Relaxed structures: I4/mmm In(101) on I4/mcm KInTe2(100)

14 cells of In(101) on 2 of KInTe2(100), with [3-1-3] along [010]; the film is strained by −2.1% and −3.2% in the plane and +4.3% along its normal. The learned potential PET-MAD placed the film on the substrate, for up to three pairs of terminations. DFT then relaxed up to 6 Å on each side of the interface, with the rest of the substrate held and the rest of the film rigid, and the same atoms of each slab alone.

The interface (In94K24Te48), relaxed in r2SCAN+rVV10:
166
Lattice="0 8.6211 0 -14.6714 0 0 0 0 51.84" pbc="T T F"
Te -7.337 1.601 6.639
Te -0.001 1.601 6.639
Te -11.004 7.028 6.644
Te -3.668 7.028 6.644
In -12.839 0.004 8.077
In -9.168 0.004 8.076
In -5.503 0.004 8.077
In -1.833 0.004 8.076
K -12.834 4.316 8.355
K -9.174 4.314 8.357
K -5.498 4.316 8.355
K -1.839 4.314 8.357
Te -11.004 1.516 9.618
Te -3.668 1.516 9.618
Te -7.337 7.109 9.619
Te -0.001 7.109 9.619
Te -7.336 2.77 11.009
Te -0.001 2.77 11.009
Te -11.002 5.85 11.01
Te -3.666 5.85 11.01
K -12.838 0 12.512
K -9.17 0 12.512
K -5.502 0 12.512
K -1.834 0 12.512
In -12.838 4.311 12.512
In -9.17 4.311 12.512
In -5.502 4.311 12.512
In -1.834 4.311 12.512
Te -11.004 2.788 14.035
Te -3.668 2.788 14.035
Te -7.336 5.833 14.035
Te 0 5.833 14.035
Te -7.336 1.523 15.3
Te 0 1.523 15.3
Te -11.004 7.098 15.3
Te -3.668 7.098 15.3
In -12.838 0 16.822
In -9.17 0 16.822
In -5.502 0 16.822
In -1.834 0 16.822
K -12.838 4.311 16.822
K -9.17 4.311 16.822
K -5.502 4.311 16.822
K -1.834 4.311 16.822
Te -11.004 1.523 18.345
Te -3.668 1.523 18.345
Te -7.336 7.098 18.345
Te 0 7.098 18.345
Te -7.336 2.788 19.61
Te 0 2.788 19.61
Te -11.004 5.833 19.61
Te -3.668 5.833 19.61
K -12.838 0 21.133
K -9.17 0 21.133
K -5.502 0 21.133
K -1.834 0 21.133
In -12.838 4.311 21.133
In -9.17 4.311 21.133
In -5.502 4.311 21.133
In -1.834 4.311 21.133
Te -11.004 2.788 22.656
Te -3.668 2.788 22.656
Te -7.336 5.833 22.656
Te 0 5.833 22.656
Te -7.336 1.523 23.921
Te 0 1.523 23.921
Te -11.004 7.098 23.921
Te -3.668 7.098 23.921
In -12.838 0 25.444
In -9.17 0 25.444
In -5.502 0 25.444
In -1.834 0 25.444
K -12.838 4.311 25.444
K -9.17 4.311 25.444
K -5.502 4.311 25.444
K -1.834 4.311 25.444
Te -11.004 1.528 26.965
Te -3.667 1.529 26.964
Te -7.336 7.092 26.962
Te -0.001 7.092 26.965
Te -7.355 2.719 28.198
Te -0.009 2.698 28.189
Te -11.001 5.904 28.204
Te -3.655 5.911 28.191
In -12.849 4.299 29.644
In -5.501 4.317 29.646
K -9.172 0.003 29.728
K -5.503 0.011 29.704
In -9.172 4.314 29.683
In -1.842 4.295 29.671
K -12.843 8.606 29.722
K -1.839 8.614 29.757
Te -11.02 2.767 31.183
Te -3.697 2.775 31.21
Te -14.662 5.816 31.215
Te -7.326 5.872 31.176
In -13.835 1.068 34.05
In -10.703 0.411 34.128
In -2.284 1.661 34.15
In -5.512 2.276 34.144
In -3.376 4.776 34.115
In -4.467 7.843 34.058
In -7.592 8.459 34.099
In -8.652 2.898 34.232
In -11.809 3.562 34.201
In -0.251 4.147 34.155
In -6.499 5.312 34.211
In -9.668 5.973 34.164
In -12.805 6.622 34.15
In -1.33 7.266 34.199
In -5.76 0.463 36.828
In -12.025 1.685 36.836
In -3.635 2.956 36.82
In -7.847 6.624 36.846
In -10.997 7.239 36.848
In -14.138 7.899 36.843
In -8.888 1.055 36.86
In -0.476 2.298 36.862
In -6.777 3.529 36.929
In -9.954 4.163 36.907
In -13.103 4.81 36.921
In -1.552 5.41 36.89
In -4.687 6.057 36.877
In -2.64 8.497 36.854
In -0.666 0.503 39.538
In -3.81 1.119 39.538
In -6.954 1.734 39.538
In -10.098 2.35 39.538
In -13.242 2.966 39.538
In -1.714 3.582 39.538
In -4.858 4.198 39.538
In -8.002 4.813 39.538
In -11.146 5.429 39.538
In -14.29 6.045 39.538
In -2.763 6.661 39.538
In -5.906 7.277 39.538
In -9.05 7.892 39.538
In -12.194 8.508 39.538
In -10.443 0.521 42.311
In -13.587 1.137 42.311
In -2.059 1.752 42.311
In -5.203 2.368 42.311
In -8.347 2.984 42.311
In -11.491 3.6 42.311
In -14.635 4.215 42.311
In -3.107 4.831 42.311
In -6.251 5.447 42.311
In -9.395 6.063 42.311
In -12.539 6.679 42.311
In -1.011 7.294 42.311
In -4.155 7.91 42.311
In -7.299 8.526 42.311
In -5.547 0.55 45.09
In -8.691 1.166 45.09
In -11.835 1.782 45.09
In -0.307 2.398 45.09
In -3.451 3.014 45.09
In -6.595 3.629 45.09
In -9.739 4.245 45.09
In -12.883 4.861 45.09
In -1.355 5.477 45.09
In -4.499 6.093 45.09
In -7.643 6.708 45.09
In -10.787 7.324 45.09
In -13.931 7.94 45.09
In -2.403 8.556 45.09

The strained slab of I4/mmm In(101) alone (In70), relaxed in r2SCAN+rVV10:
70
Lattice="0 8.6211 0 -14.6714 0 0 0 0 25.6" pbc="T T F"
In -10.776 0.436 7.462
In -13.921 1.053 7.462
In -2.393 1.665 7.46
In -5.537 2.279 7.462
In -8.679 2.896 7.462
In -11.824 3.514 7.46
In -0.295 4.131 7.463
In -3.438 4.743 7.463
In -6.582 5.358 7.465
In -9.727 5.974 7.467
In -12.87 6.595 7.464
In -1.343 7.208 7.466
In -4.488 7.821 7.463
In -7.633 8.436 7.462
In -5.844 0.48 10.151
In -8.987 1.097 10.152
In -12.132 1.715 10.151
In -0.604 2.332 10.151
In -3.747 2.944 10.151
In -6.889 3.56 10.152
In -10.033 4.175 10.152
In -13.175 4.794 10.152
In -1.649 5.408 10.153
In -4.792 6.024 10.152
In -7.938 6.638 10.153
In -11.081 7.258 10.153
In -14.226 7.873 10.153
In -2.699 8.489 10.152
In -0.913 0.563 12.796
In -4.057 1.179 12.796
In -7.201 1.795 12.796
In -10.345 2.41 12.796
In -13.489 3.026 12.796
In -1.961 3.642 12.796
In -5.105 4.258 12.796
In -8.249 4.874 12.796
In -11.393 5.489 12.796
In -14.536 6.105 12.796
In -3.009 6.721 12.796
In -6.153 7.337 12.796
In -9.297 7.953 12.796
In -12.441 8.569 12.796
In -10.689 0.581 15.569
In -13.833 1.197 15.569
In -2.306 1.813 15.569
In -5.45 2.428 15.569
In -8.594 3.044 15.569
In -11.737 3.66 15.569
In -0.21 4.276 15.569
In -3.354 4.891 15.569
In -6.498 5.507 15.569
In -9.642 6.123 15.569
In -12.786 6.739 15.569
In -1.258 7.355 15.569
In -4.402 7.97 15.569
In -7.546 8.586 15.569
In -5.793 0.611 18.349
In -8.937 1.226 18.349
In -12.081 1.842 18.349
In -0.554 2.458 18.349
In -3.697 3.074 18.349
In -6.841 3.69 18.349
In -9.985 4.306 18.349
In -13.129 4.921 18.349
In -1.601 5.537 18.349
In -4.745 6.153 18.349
In -7.889 6.769 18.349
In -11.033 7.384 18.349
In -14.177 8 18.349
In -2.65 8.616 18.349
